Relaxed structures from a DFT study of these cases:
- MoCl5 adsorbed on a full inhibitor layer of (3-aminopropyl)triethoxysilane (bound by APTES + H* → SiC7H18NO2* + C2H6O; 1.4 per nm²) on amorphous SiO2 with 4.1 OH per nm²
- the reaction [C7H17NO2Si]H* + MoCl5 → [C7H17NO2Si]MoCl4* + HCl at a full inhibitor layer of (3-aminopropyl)triethoxysilane (bound by APTES + H* → SiC7H18NO2* + C2H6O; 1.4 per nm²) on amorphous SiO2 with 4.1 OH per nm²
- the reaction O-H* + MoCl5 → O-MoCl4* + HCl at a full inhibitor layer of (3-aminopropyl)triethoxysilane (bound by APTES + H* → SiC7H18NO2* + C2H6O; 1.4 per nm²) on amorphous SiO2 with 4.1 OH per nm²
- MoCl5 adsorbed on a full inhibitor layer of (3-aminopropyl)triethoxysilane (bound by APTES + H* → SiC7H18NO2* + C2H6O; 1.4 per nm²), less one molecule per cell, on amorphous SiO2 with 4.1 OH per nm²
- the reaction O-H* + MoCl5 → O-MoCl4* + HCl at a full inhibitor layer of (3-aminopropyl)triethoxysilane (bound by APTES + H* → SiC7H18NO2* + C2H6O; 1.4 per nm²), less one molecule per cell, on amorphous SiO2 with 4.1 OH per nm²
- the reaction [C7H17NO2Si]H* + MoCl5 → [C7H17NO2Si]MoCl4* + HCl at a full inhibitor layer of (3-aminopropyl)triethoxysilane (bound by APTES + H* → SiC7H18NO2* + C2H6O; 1.4 per nm²), less one molecule per cell, on amorphous SiO2 with 4.1 OH per nm²

They can include metastable forms and reference structures, such as a clean host or a free molecule. Learned potentials proposed many of the starting structures, and made any amorphous part.

A slab (C14Cl5H46MoN2O64Si31, net moment 1 μB), relaxed in r2SCAN+rVV10 with the first 34 atoms held:
163
Lattice="12.0481 0 0 -0.1842 12.0409 0 0 0 27.5" pbc="T T F"
H 6.495 8.504 6
H 1.397 2.37 6.221
H 5.891 4.253 6.189
H 11.44 11.547 6.235
O 0.269 11.591 6.618
O 0.771 2.226 6.933
O 8.161 3.645 7.092
H 10.633 4.226 7.212
Si 6.606 3.958 7.436
Si 6.571 8.685 7.449
Si 0.771 0.764 7.654
O 7.192 10.182 7.743
H 2.94 4.14 7.884
Si 9.444 3.98 8.027
O 5.941 2.668 8.148
O 7.549 7.546 8.092
O 5.076 8.57 8.086
O 2.237 0.405 8.21
O 6.488 5.182 8.481
O 9.145 0.083 8.704
O 11.695 0.874 8.784
O 9.067 5.368 8.81
O 3.884 10.753 8.875
O 9.703 2.679 8.951
Si 7.654 6.183 8.968
Si 7.948 10.878 9
Si 3.326 0.06 9.347
Si 10.2 1.178 9.301
Si 4.285 9.267 9.312
O 8.806 9.659 9.647
O 2.968 8.441 9.835
O 6.863 11.426 10.101
O 5.329 9.28 10.562
O 2.308 11.819 10.685
Si 3.013 4.291 9.326
O 3.016 5.886 9.461
O 4.472 1.162 9.661
Si 5.365 2.514 9.667
O 4.377 3.74 9.992
O 1.795 3.583 10.133
O 7.309 6.447 10.521
Si 2.852 7.021 10.566
O 6.534 2.63 10.796
O 10.336 1.093 10.905
O 1.395 6.803 11.247
Si 9.182 9.474 11.219
O 11.72 3.265 11.546
O 10.664 10.014 11.492
Si 1.286 3.31 11.647
O 4.128 7.028 11.581
O 8.996 7.964 11.736
Si 7.089 11.494 11.707
O 9.036 3.171 11.804
Si 10.445 2.352 11.93
Si 4.969 8.394 11.918
O 7.941 0.866 12.049
Si 7.592 2.441 12.014
Si 7.662 7.064 11.965
Si 1.999 0.288 12.134
O 8.157 10.357 12.109
O 1.955 1.928 12.218
O 0.308 11.825 12.343
O 6.403 7.95 12.515
O 1.677 4.589 12.604
Si 1.148 6.136 12.706
O 5.837 11.32 12.714
Si 11.415 10.607 12.791
O 3.975 9.253 12.856
O 7.988 5.927 13.052
O 11.682 6.156 13.287
O 0.251 9.364 13.323
O 2.727 11.611 13.27
O 10.744 1.824 13.423
O 7.062 2.783 13.505
O 1.932 7.176 13.695
O 10.355 11.239 13.867
Si 3.357 10.27 13.956
Si 1.145 8.467 14.339
H 7.908 10.243 14.318
H 4.547 5.351 14.378
Si 5.93 11.296 14.371
Si 10.257 0.7 14.479
H 2.492 3.586 14.5
Si 8.385 5.974 14.629
O 8.707 1.004 14.779
Si 11.236 6.526 14.836
O 9.675 6.956 14.819
O 6.159 0.764 14.917
Si 7.327 1.873 14.853
O 2.271 9.486 14.883
O 7.131 10.347 14.876
O 4.54 10.712 14.94
O 8.866 4.494 15.131
H 5.156 4.013 15.336
H 9.794 4.491 15.445
C 4.665 4.99 15.407
O 0.078 7.797 15.357
O 7.129 6.507 15.461
C 2.573 3.585 15.585
O 11.116 0.868 15.833
O 11.412 5.244 15.796
H 2.679 5.72 15.847
H 0.753 2.64 15.881
H 3.15 2.698 15.872
H 0.231 4.562 15.87
N 1.203 3.516 16.147
C 3.286 4.836 16.063
H 10.454 9.619 16.119
O 7.188 2.719 16.209
H 7.69 3.548 16.217
H 1.469 0.099 16.292
Si 5.809 6.106 16.349
O 4.932 7.415 16.72
H 6.169 9.068 16.782
H 10.995 3.235 17.208
H 1.268 3.49 17.164
H 3.364 4.793 17.156
H 8.395 8.821 17.237
C 10.334 9.743 17.199
H 4.495 9.311 17.279
Si 10.887 0.391 17.409
C 5.347 8.631 17.355
H 1.39 10.774 17.409
C 1.337 11.867 17.354
H 3.643 0.134 17.482
O 9.84 11.064 17.464
H 9.733 7.719 17.585
O 6.469 5.367 17.652
C 9.356 8.732 17.745
H 11.317 9.617 17.668
H 11.191 5.63 17.772
H 8.975 1.83 17.855
H 4.909 3.147 17.943
O 0.34 0.274 18.026
C 2.736 0.445 18.005
H 2.678 1.536 17.975
Cl 1.366 7.13 18.179
C 9.961 1.713 18.318
C 10.763 3.01 18.252
H 9.2 4.536 18.276
H 6.425 2.928 18.805
H 11.717 2.868 18.77
C 5.479 3.47 18.817
C 10.095 4.252 18.844
C 5.713 4.963 18.803
N 11.057 5.353 18.753
H 4.761 5.508 18.835
C 5.74 8.428 18.802
H 9.21 8.876 18.816
H 6.596 7.757 18.889
H 2.809 0.142 19.05
H 6.019 9.388 19.243
H 9.794 1.405 19.354
H 4.91 8.013 19.376
H 4.926 3.192 19.717
H 6.288 5.266 19.681
H 9.809 4.092 19.881
Mo 0.307 6.03 19.917
Cl 2.042 4.536 19.994
Cl 11.739 8.017 20.818
Cl 8.293 6.647 21.159
H 9.386 6.073 21.549
Cl 11.398 4.918 21.75

A slab (C14Cl4H45MoN2O64Si31, net moment 1 μB), relaxed in r2SCAN+rVV10 with the first 34 atoms held:
161
Lattice="12.0481 0 0 -0.1842 12.0409 0 0 0 27.5" pbc="T T F"
H 6.495 8.504 6
H 1.397 2.37 6.221
H 5.891 4.253 6.189
H 11.44 11.547 6.235
O 0.269 11.591 6.618
O 0.771 2.226 6.933
O 8.161 3.645 7.092
H 10.633 4.226 7.212
Si 6.606 3.958 7.436
Si 6.571 8.685 7.449
Si 0.771 0.764 7.654
O 7.192 10.182 7.743
H 2.94 4.14 7.884
Si 9.444 3.98 8.027
O 5.941 2.668 8.148
O 7.549 7.546 8.092
O 5.076 8.57 8.086
O 2.237 0.405 8.21
O 6.488 5.182 8.481
O 9.145 0.083 8.704
O 11.695 0.874 8.784
O 9.067 5.368 8.81
O 3.884 10.753 8.875
O 9.703 2.679 8.951
Si 7.654 6.183 8.968
Si 7.948 10.878 9
Si 3.326 0.06 9.347
Si 10.2 1.178 9.301
Si 4.285 9.267 9.312
O 8.806 9.659 9.647
O 2.968 8.441 9.835
O 6.863 11.426 10.101
O 5.329 9.28 10.562
O 2.308 11.819 10.685
Si 3.014 4.292 9.327
O 3.021 5.887 9.459
O 4.473 1.162 9.661
Si 5.366 2.513 9.667
O 4.377 3.739 9.993
O 1.796 3.587 10.138
O 7.31 6.444 10.522
Si 2.854 7.02 10.566
O 6.536 2.629 10.795
O 10.339 1.094 10.905
O 1.397 6.796 11.248
Si 9.184 9.473 11.218
O 10.666 10.01 11.49
O 11.722 3.264 11.553
O 4.129 7.029 11.581
Si 1.289 3.31 11.652
O 8.997 7.963 11.734
Si 7.091 11.495 11.706
O 9.039 3.171 11.809
Si 10.447 2.35 11.933
Si 4.969 8.396 11.917
O 7.946 0.865 12.047
Si 7.594 2.44 12.013
Si 7.661 7.066 11.964
Si 1.999 0.288 12.134
O 8.156 10.355 12.109
O 1.956 1.927 12.22
O 0.309 11.822 12.344
O 6.404 7.955 12.514
O 1.682 4.585 12.613
Si 1.155 6.134 12.709
O 5.839 11.326 12.714
Si 11.415 10.604 12.79
O 3.976 9.256 12.855
O 7.983 5.939 13.064
O 11.69 6.153 13.296
O 0.252 9.362 13.325
O 2.728 11.614 13.269
O 10.743 1.818 13.425
O 7.061 2.781 13.503
O 1.941 7.177 13.692
O 10.35 11.233 13.861
Si 3.359 10.273 13.955
Si 1.154 8.468 14.338
H 7.889 10.213 14.289
Si 5.931 11.299 14.37
Si 10.253 0.692 14.479
H 4.556 5.42 14.454
H 2.515 3.681 14.584
Si 8.378 6.024 14.641
O 8.703 1.008 14.778
Si 11.238 6.537 14.838
O 9.684 6.988 14.809
O 6.158 0.764 14.927
Si 7.323 1.874 14.855
O 2.275 9.489 14.883
O 7.136 10.352 14.872
O 4.541 10.716 14.939
O 8.833 4.549 15.178
H 5.183 4.104 15.431
O 0.096 7.794 15.362
H 9.764 4.531 15.483
C 4.684 5.078 15.489
O 7.134 6.603 15.46
C 2.599 3.672 15.67
O 11.108 0.845 15.836
O 11.38 5.256 15.808
H 3.186 2.785 15.943
H 0.206 4.617 15.916
H 0.805 2.694 15.987
H 2.699 5.806 15.951
H 10.492 9.558 16.141
O 7.193 2.739 16.201
N 1.233 3.585 16.235
H 7.706 3.565 16.174
C 3.31 4.922 16.155
H 1.437 0.047 16.292
Si 5.836 6.219 16.387
O 4.962 7.53 16.756
H 6.208 9.178 16.829
H 11 3.176 17.235
H 3.398 4.869 17.247
H 8.392 8.757 17.174
C 10.324 9.699 17.212
H 1.298 3.589 17.252
H 4.519 9.439 17.255
Si 10.866 0.345 17.402
C 5.362 8.756 17.377
H 1.356 10.711 17.395
O 9.812 11.02 17.434
C 1.307 11.804 17.351
H 3.613 0.067 17.472
H 9.723 7.678 17.607
O 6.534 5.515 17.693
C 9.328 8.69 17.728
H 11.284 9.586 17.727
H 8.949 1.771 17.829
H 11.098 5.628 17.816
O 0.312 0.208 18.03
C 2.71 0.372 18.005
H 2.653 1.463 17.991
H 5.013 3.287 18.061
H 9.145 4.456 18.197
C 9.926 1.654 18.31
C 10.722 2.954 18.268
Cl 1.13 7.235 18.322
H 11.653 2.829 18.832
C 10.008 4.189 18.818
N 10.953 5.304 18.779
C 5.694 8.583 18.842
H 9.131 8.855 18.788
H 6.557 3.099 18.88
C 5.603 3.628 18.914
C 5.816 5.124 18.869
H 4.858 5.655 18.921
H 2.788 0.051 19.044
H 6.56 7.935 18.981
H 9.741 1.339 19.341
H 5.926 9.555 19.281
H 4.849 8.155 19.381
H 6.409 5.451 19.728
H 5.08 3.354 19.833
H 9.668 4.028 19.838
Cl 2.04 4.627 19.954
Mo 0.156 5.954 20.006
Cl 11.414 7.826 21.01
Cl 11.377 4.616 21.702

A slab (C7Cl5H29MoNO62Si30, net moment 1 μB), relaxed in r2SCAN+rVV10 with the first 34 atoms held:
135
Lattice="12.0481 0 0 -0.1842 12.0409 0 0 0 27.5" pbc="T T F"
H 6.495 8.504 6
H 1.397 2.37 6.221
H 5.891 4.253 6.189
H 11.44 11.547 6.235
O 0.269 11.591 6.618
O 0.771 2.226 6.933
O 8.161 3.645 7.092
H 10.633 4.226 7.212
Si 6.606 3.958 7.436
Si 6.571 8.685 7.449
Si 0.771 0.764 7.654
O 7.192 10.182 7.743
H 2.94 4.14 7.884
Si 9.444 3.98 8.027
O 5.941 2.668 8.148
O 7.549 7.546 8.092
O 5.076 8.57 8.086
O 2.237 0.405 8.21
O 6.488 5.182 8.481
O 9.145 0.083 8.704
O 11.695 0.874 8.784
O 9.067 5.368 8.81
O 3.884 10.753 8.875
O 9.703 2.679 8.951
Si 7.654 6.183 8.968
Si 7.948 10.878 9
Si 3.326 0.06 9.347
Si 10.2 1.178 9.301
Si 4.285 9.267 9.312
O 8.806 9.659 9.647
O 2.968 8.441 9.835
O 6.863 11.426 10.101
O 5.329 9.28 10.562
O 2.308 11.819 10.685
Si 3.022 4.304 9.331
O 3.033 5.899 9.467
O 4.47 1.164 9.659
Si 5.367 2.512 9.668
O 4.384 3.743 9.99
O 1.806 3.626 10.166
O 7.303 6.453 10.518
Si 2.857 7.026 10.579
O 6.531 2.615 10.803
O 10.343 1.095 10.901
Si 9.184 9.468 11.216
O 1.408 6.788 11.276
O 11.717 3.284 11.532
O 10.671 9.999 11.469
O 4.125 7.042 11.601
Si 1.28 3.33 11.669
O 8.997 7.958 11.738
Si 7.099 11.496 11.707
O 9.037 3.18 11.773
Si 10.446 2.364 11.912
Si 4.97 8.409 11.929
Si 7.605 2.436 12.009
Si 7.658 7.065 11.962
Si 1.994 0.3 12.127
O 7.966 0.862 12.051
O 8.156 10.348 12.106
O 1.948 1.939 12.219
O 0.304 11.833 12.315
O 6.405 7.955 12.522
O 1.645 4.586 12.673
Si 1.139 6.143 12.742
O 5.85 11.34 12.719
Si 11.418 10.61 12.762
O 3.98 9.28 12.859
O 7.978 5.916 13.04
O 11.655 6.193 13.304
O 0.268 9.373 13.291
O 2.721 11.633 13.264
O 10.74 1.833 13.398
O 7.104 2.777 13.508
O 1.906 7.187 13.737
O 10.348 11.239 13.819
Si 3.36 10.301 13.956
H 4.545 5.097 14.174
Si 1.144 8.509 14.347
H 7.873 10.178 14.298
Si 5.945 11.316 14.377
Si 10.304 0.691 14.462
Si 8.401 5.897 14.605
H 2.715 2.972 14.681
O 8.775 1.03 14.839
Si 11.207 6.625 14.823
O 9.63 6.958 14.834
O 6.214 0.778 14.935
Si 7.385 1.882 14.867
O 2.272 9.52 14.884
O 7.129 10.35 14.884
O 4.536 10.772 14.932
O 8.995 4.424 15
C 4.661 4.856 15.236
H 5.242 3.93 15.283
H 9.886 4.427 15.39
O 0.041 7.882 15.372
H 2.566 5.351 15.497
O 7.152 6.274 15.518
O 11.288 0.756 15.74
C 2.791 3.223 15.744
O 11.505 5.309 15.758
C 3.294 4.645 15.91
H 1.036 2.164 16.023
H 0.829 3.773 16.018
Si 5.637 6.144 16.144
O 4.836 7.553 16.08
H 3.478 2.511 16.208
O 7.24 2.775 16.197
H 7.855 3.522 16.189
N 1.444 3.035 16.365
H 11.004 1.258 16.52
H 11.711 5.455 16.698
H 4.61 9.44 16.812
H 3.362 4.87 16.977
C 4.684 8.431 17.211
H 2.562 8.099 17.368
O 5.785 5.779 17.722
H 5.575 8.377 17.843
H 7.755 5.179 17.935
Cl 10.903 2.863 17.969
C 3.449 8.069 18.005
Cl 1.442 0.672 18.149
H 6.533 3.956 18.322
C 6.775 5.019 18.406
H 3.541 7.07 18.434
Cl 0.981 5.208 18.482
Mo 1.148 2.882 18.635
H 3.305 8.782 18.82
Cl 3.393 3.173 18.965
C 6.809 5.452 19.853
H 7.088 6.503 19.937
H 5.827 5.319 20.305
H 7.531 4.853 20.41
Cl 0.607 2.576 20.794

A slab (C7Cl5H29MoNO62Si30, net moment 1 μB), relaxed in r2SCAN+rVV10 with the first 34 atoms held:
135
Lattice="12.0481 0 0 -0.1842 12.0409 0 0 0 27.5" pbc="T T F"
H 6.495 8.504 6
H 1.397 2.37 6.221
H 5.891 4.253 6.189
H 11.44 11.547 6.235
O 0.269 11.591 6.618
O 0.771 2.226 6.933
O 8.161 3.645 7.092
H 10.633 4.226 7.212
Si 6.606 3.958 7.436
Si 6.571 8.685 7.449
Si 0.771 0.764 7.654
O 7.192 10.182 7.743
H 2.94 4.14 7.884
Si 9.444 3.98 8.027
O 5.941 2.668 8.148
O 7.549 7.546 8.092
O 5.076 8.57 8.086
O 2.237 0.405 8.21
O 6.488 5.182 8.481
O 9.145 0.083 8.704
O 11.695 0.874 8.784
O 9.067 5.368 8.81
O 3.884 10.753 8.875
O 9.703 2.679 8.951
Si 7.654 6.183 8.968
Si 7.948 10.878 9
Si 3.326 0.06 9.347
Si 10.2 1.178 9.301
Si 4.285 9.267 9.312
O 8.806 9.659 9.647
O 2.968 8.441 9.835
O 6.863 11.426 10.101
O 5.329 9.28 10.562
O 2.308 11.819 10.685
Si 3.017 4.297 9.332
O 3.02 5.893 9.462
O 4.47 1.164 9.659
Si 5.366 2.513 9.669
O 4.384 3.744 9.99
O 1.807 3.606 10.165
O 7.291 6.466 10.507
Si 2.859 7.022 10.574
O 6.524 2.612 10.813
O 10.326 1.088 10.903
Si 9.188 9.474 11.216
O 1.412 6.796 11.274
O 11.715 3.264 11.53
O 10.665 10.018 11.495
O 4.138 7.029 11.583
Si 1.279 3.316 11.67
O 9.003 7.962 11.728
Si 7.088 11.488 11.708
O 9.023 3.167 11.788
Si 10.436 2.357 11.917
Si 7.667 7.065 11.948
Si 4.977 8.395 11.921
Si 7.587 2.435 12.031
Si 2 0.289 12.135
O 7.932 0.856 12.086
O 8.157 10.35 12.107
O 1.954 1.929 12.227
O 0.311 11.826 12.343
O 6.414 7.951 12.518
O 1.64 4.582 12.658
Si 1.131 6.137 12.73
O 5.833 11.29 12.706
Si 11.407 10.619 12.797
O 3.976 9.242 12.866
O 8.012 5.889 12.982
O 11.642 6.205 13.267
O 0.238 9.372 13.334
O 2.733 11.61 13.268
O 10.73 1.833 13.404
O 7.076 2.79 13.528
O 1.898 7.17 13.741
O 10.346 11.262 13.86
Si 3.36 10.269 13.959
H 7.868 10.143 14.258
Si 1.125 8.484 14.361
Si 5.944 11.281 14.361
Si 10.288 0.72 14.491
Si 8.377 5.893 14.564
H 5.032 4.292 14.721
Si 11.193 6.581 14.803
O 9.619 6.931 14.814
O 6.209 0.747 14.892
O 8.768 1.086 14.887
Si 7.348 1.894 14.891
O 2.269 9.49 14.888
O 7.148 10.336 14.867
O 4.547 10.713 14.94
H 2.701 2.967 14.966
O 8.879 4.413 15.021
H 3.897 5.587 15.072
O 7.067 6.385 15.34
H 9.765 4.386 15.42
O 0.033 7.828 15.38
C 4.593 4.876 15.536
H 1.84 4.29 15.749
O 11.473 5.233 15.677
O 11.266 0.809 15.781
C 2.526 3.461 15.928
H 1.059 2.053 16.308
O 7.066 2.681 16.257
Si 5.895 5.909 16.373
H 10.946 1.331 16.533
H 7.481 3.529 16.458
C 3.841 3.952 16.507
H 11.749 5.303 16.601
N 1.833 2.48 16.823
H 4.48 3.097 16.752
H 6.336 8.841 16.883
H 2.482 1.717 17.007
O 5.101 7.187 16.975
H 3.638 4.474 17.444
H 4 9.556 17.385
O 6.775 5.133 17.52
C 5.728 8.307 17.618
Cl 10.861 3.05 17.921
C 4.653 9.204 18.183
Cl 1.213 5.115 18.365
H 6.392 7.944 18.413
H 5.943 3.617 18.639
H 5.105 10.071 18.669
Cl 0.804 0.608 18.806
C 6.284 4.648 18.775
Mo 0.962 2.884 18.926
H 4.051 8.668 18.919
H 5.425 5.25 19.095
H 8.247 4.113 19.466
Cl 3.138 2.84 19.65
C 7.395 4.709 19.796
H 7.729 5.737 19.943
H 7.049 4.316 20.754
Cl 0.103 3.071 21

A slab (C7Cl5H29MoNO62Si30, net moment 1 μB), relaxed in r2SCAN+rVV10 with the first 34 atoms held:
135
Lattice="12.0481 0 0 -0.1842 12.0409 0 0 0 27.5" pbc="T T F"
H 6.495 8.504 6
H 1.397 2.37 6.221
H 5.891 4.253 6.189
H 11.44 11.547 6.235
O 0.269 11.591 6.618
O 0.771 2.226 6.933
O 8.161 3.645 7.092
H 10.633 4.226 7.212
Si 6.606 3.958 7.436
Si 6.571 8.685 7.449
Si 0.771 0.764 7.654
O 7.192 10.182 7.743
H 2.94 4.14 7.884
Si 9.444 3.98 8.027
O 5.941 2.668 8.148
O 7.549 7.546 8.092
O 5.076 8.57 8.086
O 2.237 0.405 8.21
O 6.488 5.182 8.481
O 9.145 0.083 8.704
O 11.695 0.874 8.784
O 9.067 5.368 8.81
O 3.884 10.753 8.875
O 9.703 2.679 8.951
Si 7.654 6.183 8.968
Si 7.948 10.878 9
Si 3.326 0.06 9.347
Si 10.2 1.178 9.301
Si 4.285 9.267 9.312
O 8.806 9.659 9.647
O 2.968 8.441 9.835
O 6.863 11.426 10.101
O 5.329 9.28 10.562
O 2.308 11.819 10.685
Si 3.01 4.301 9.333
O 3.008 5.895 9.481
O 4.471 1.165 9.662
Si 5.365 2.517 9.671
O 4.377 3.745 9.989
O 1.795 3.608 10.159
O 7.303 6.467 10.514
Si 2.848 7.029 10.589
O 6.519 2.632 10.822
O 10.351 1.101 10.899
Si 9.193 9.473 11.212
O 1.412 6.798 11.311
O 10.686 10.001 11.436
O 11.722 3.282 11.567
O 4.128 7.042 11.6
Si 1.287 3.324 11.672
O 9.009 7.966 11.735
Si 7.105 11.492 11.708
O 9.038 3.172 11.795
Si 10.449 2.355 11.93
Si 4.979 8.405 11.924
O 7.973 0.861 12.016
Si 7.606 2.429 12.016
Si 7.672 7.072 11.959
Si 2.005 0.303 12.126
O 8.171 10.354 12.107
O 1.962 1.938 12.223
O 0.319 11.829 12.312
O 6.41 7.951 12.523
O 1.688 4.576 12.663
Si 11.463 10.572 12.726
O 5.87 11.352 12.746
Si 1.158 6.122 12.77
O 3.997 9.273 12.872
O 8.005 5.916 13.015
O 0.344 9.335 13.19
O 2.741 11.641 13.261
O 10.75 1.772 13.394
O 11.69 6.138 13.355
O 7.106 2.71 13.538
O 1.933 7.162 13.774
O 10.417 11.156 13.83
Si 3.358 10.302 13.952
H 4.45 5.546 14.246
Si 1.143 8.499 14.324
Si 10.339 0.613 14.442
Si 5.942 11.296 14.404
H 7.931 10.255 14.451
H 2.618 3.005 14.62
Si 8.496 5.766 14.554
O 8.773 0.851 14.747
H 5.003 3.962 14.702
O 9.208 4.332 14.742
Si 7.452 1.788 14.864
Si 11.242 6.576 14.881
O 9.658 6.879 14.863
O 2.265 9.52 14.87
O 7.086 10.281 14.91
O 4.53 10.747 14.949
O 6.223 0.752 14.999
C 4.6 4.896 15.114
O 0.009 7.932 15.332
H 8.895 3.799 15.493
H 2.508 5.344 15.494
O 7.241 6.021 15.526
O 11.276 0.71 15.75
C 2.761 3.223 15.683
H 4.286 7.914 15.726
C 3.266 4.644 15.857
O 11.708 5.384 15.882
H 1.027 2.156 16.028
H 3.477 2.5 16.081
H 0.816 3.769 16.098
O 7.678 2.671 16.185
Si 5.856 5.603 16.276
N 1.454 3.016 16.377
H 5.715 8.704 16.414
H 10.996 1.241 16.512
H 7.006 3.249 16.639
C 4.847 8.086 16.655
H 11.913 5.612 16.801
H 3.37 4.849 16.925
O 5.306 6.828 17.174
H 3.627 9.716 17.329
O 6.175 4.401 17.36
C 3.968 8.745 17.689
H 3.096 8.124 17.903
Cl 11.022 2.802 18.038
Cl 1.534 0.569 18.104
H 8.711 4.628 18.286
H 7.975 6.245 18.335
Mo 1.256 2.777 18.649
Cl 1.169 5.118 18.631
H 4.524 8.891 18.616
C 6.597 4.629 18.725
Cl 3.529 2.982 18.83
C 7.972 5.253 18.791
H 6.584 3.648 19.204
H 5.848 5.261 19.205
H 8.278 5.359 19.834
Cl 0.773 2.447 20.814

A slab (C7H29NO62Si30), relaxed in r2SCAN+rVV10 with the first 34 atoms held:
129
Lattice="12.0481 0 0 -0.1842 12.0409 0 0 0 27.5" pbc="T T F"
H 6.495 8.504 6
H 1.397 2.37 6.221
H 5.891 4.253 6.189
H 11.44 11.547 6.235
O 0.269 11.591 6.618
O 0.771 2.226 6.933
O 8.161 3.645 7.092
H 10.633 4.226 7.212
Si 6.606 3.958 7.436
Si 6.571 8.685 7.449
Si 0.771 0.764 7.654
O 7.192 10.182 7.743
H 2.94 4.14 7.884
Si 9.444 3.98 8.027
O 5.941 2.668 8.148
O 7.549 7.546 8.092
O 5.076 8.57 8.086
O 2.237 0.405 8.21
O 6.488 5.182 8.481
O 9.145 0.083 8.704
O 11.695 0.874 8.784
O 9.067 5.368 8.81
O 3.884 10.753 8.875
O 9.703 2.679 8.951
Si 7.654 6.183 8.968
Si 7.948 10.878 9
Si 3.326 0.06 9.347
Si 10.2 1.178 9.301
Si 4.285 9.267 9.312
O 8.806 9.659 9.647
O 2.968 8.441 9.835
O 6.863 11.426 10.101
O 5.329 9.28 10.562
O 2.308 11.819 10.685
Si 3.002 4.295 9.33
O 2.979 5.888 9.493
O 4.471 1.166 9.662
Si 5.362 2.52 9.67
O 4.374 3.749 9.987
O 1.789 3.572 10.131
O 7.304 6.465 10.514
Si 2.836 7.031 10.594
O 6.517 2.637 10.82
O 10.353 1.106 10.9
Si 9.19 9.475 11.214
O 1.4 6.822 11.322
O 10.677 10.008 11.455
O 11.721 3.289 11.563
O 4.126 7.039 11.594
Si 1.288 3.318 11.652
O 9.007 7.968 11.734
Si 7.101 11.496 11.707
O 9.035 3.171 11.805
Si 10.451 2.363 11.929
Si 4.978 8.398 11.92
O 7.974 0.863 12.003
Si 7.6 2.429 12.016
Si 7.674 7.069 11.96
Si 2.001 0.299 12.127
O 8.163 10.354 12.112
O 1.952 1.932 12.216
O 0.318 11.818 12.32
O 6.411 7.949 12.522
O 1.715 4.582 12.609
Si 11.468 10.561 12.745
O 5.864 11.363 12.744
Si 1.169 6.118 12.775
O 4.003 9.268 12.871
O 8.015 5.92 13.015
O 0.344 9.32 13.203
O 2.737 11.631 13.26
O 10.769 1.777 13.395
O 11.726 6.098 13.403
O 7.086 2.696 13.535
O 1.96 7.151 13.774
Si 3.353 10.291 13.949
O 10.435 11.152 13.867
Si 1.147 8.471 14.331
H 7.851 10.149 14.312
Si 10.325 0.626 14.424
H 4.484 5.366 14.373
Si 5.934 11.296 14.399
H 2.478 3.413 14.47
Si 8.526 5.757 14.547
O 8.755 0.831 14.704
O 9.196 4.294 14.675
Si 7.445 1.781 14.86
O 9.687 6.853 14.879
O 2.266 9.506 14.871
O 7.094 10.289 14.89
O 4.523 10.746 14.948
O 6.218 0.743 15.015
H 5.055 3.837 14.975
Si 11.274 6.509 14.955
C 4.649 4.805 15.299
O 0.03 7.904 15.345
H 8.994 3.801 15.484
O 7.27 6.008 15.525
C 2.568 3.37 15.554
H 4.388 7.879 15.742
O 11.223 0.89 15.757
H 0.701 2.508 15.777
H 3.149 2.468 15.794
H 2.69 5.482 15.932
H 0.214 4.628 15.969
O 11.61 5.405 16.045
N 1.208 3.321 16.116
C 3.321 4.596 16.05
O 7.697 2.635 16.195
Si 5.937 5.598 16.36
H 5.792 8.711 16.426
H 11.102 0.299 16.502
H 7.063 3.232 16.666
C 4.933 8.084 16.674
H 1.26 3.211 17.125
H 3.496 4.488 17.128
O 5.409 6.852 17.237
H 3.687 9.715 17.287
O 6.334 4.444 17.474
C 4.027 8.756 17.676
H 3.155 8.134 17.883
H 9 4.589 17.986
H 8.364 6.24 18.061
C 8.375 5.272 18.564
H 4.563 8.925 18.611
C 6.974 4.725 18.736
H 6.988 3.777 19.277
H 6.343 5.428 19.285
H 8.838 5.405 19.543
